Computed properties of LiMg4As3 (P-6m2)

LiMg4As3 was modelled from CuZn4As3 (P-6m2; itself a randomly generated crystal) by replacing Zn by Cd, then replacing Cd by Mg, then replacing Cu by Li.

GPAW relaxed the cell in PBEsol, with GPAW's PBE PAW data sets, plane waves to 550 eV, Gaussian smearing of 0.1 eV. That geometry also served for r2SCAN (VASP). A copy was also relaxed with the machine-learned potential PET-OMAD-S.

Computing times, on virtual CPUs of a shared server
Method | k-points | One run
PBEsol (GPAW) | 10×10×4 | 2.4 min on 2 CPUs
r2SCAN (VASP) | 10×10×4 | not given
PET-OMAD-S | n/a | under 1 s on 1 CPU
One run is the wall time to compute the 8-atom cell from scratch, at fixed geometry with those k-points, plus any analysis of its bands, orbitals and charges, which differs between methods.

A machine-learned potential finds that this structure, once disturbed, distorts and gains at least 240 meV per atom. The density of states is a broadened average over interpolated bands, and can be 20% or more from the value at the Fermi level itself. The orbitals' densities at the program's own Fermi level add up to more than the PBEsol density of states. Two such values in three are over 10% too low, and some by half.

data_LiMg4As3
_symmetry_space_group_name_H-M 'P-6m2'
_symmetry_Int_Tables_number 187
_cell_length_a 4.408
_cell_length_b 4.408
_cell_length_c 10.123
_cell_angle_alpha 90
_cell_angle_beta 90
_cell_angle_gamma 120
loop_
_atom_site_label
_atom_site_fract_x
_atom_site_fract_y
_atom_site_fract_z
Li1 0.6667 0.3333 0.5
Mg1 0 0 0
Mg2 0.3333 0.6667 0.2354
Mg3 0 0 0.5
As1 0.6667 0.3333 0.1726
As2 0.3333 0.6667 0.5

At 0 K, PET-OMAD-S finds it unstable, with imaginary vibration at the zone centre (down to 282i cm⁻¹).

Property | Method and value
Band gap (eV) | PBEsol gives 0.00, r2SCAN gives 0.18
Formation energy (eV/atom) | PBEsol gives −0.373, PET-OMAD-S gives −0.383
Volume per atom (Å³) | PBEsol gives 21.29, PET-OMAD-S gives 21.25
Density of states at E_F (states/eV per atom) | PBEsol gives 0.05

It has no band gap in PBEsol, and the states at the Fermi level are mainly As p. Local-orbital revPBE in the program SIESTA disagrees on the volume per atom, giving 22.82 Å³.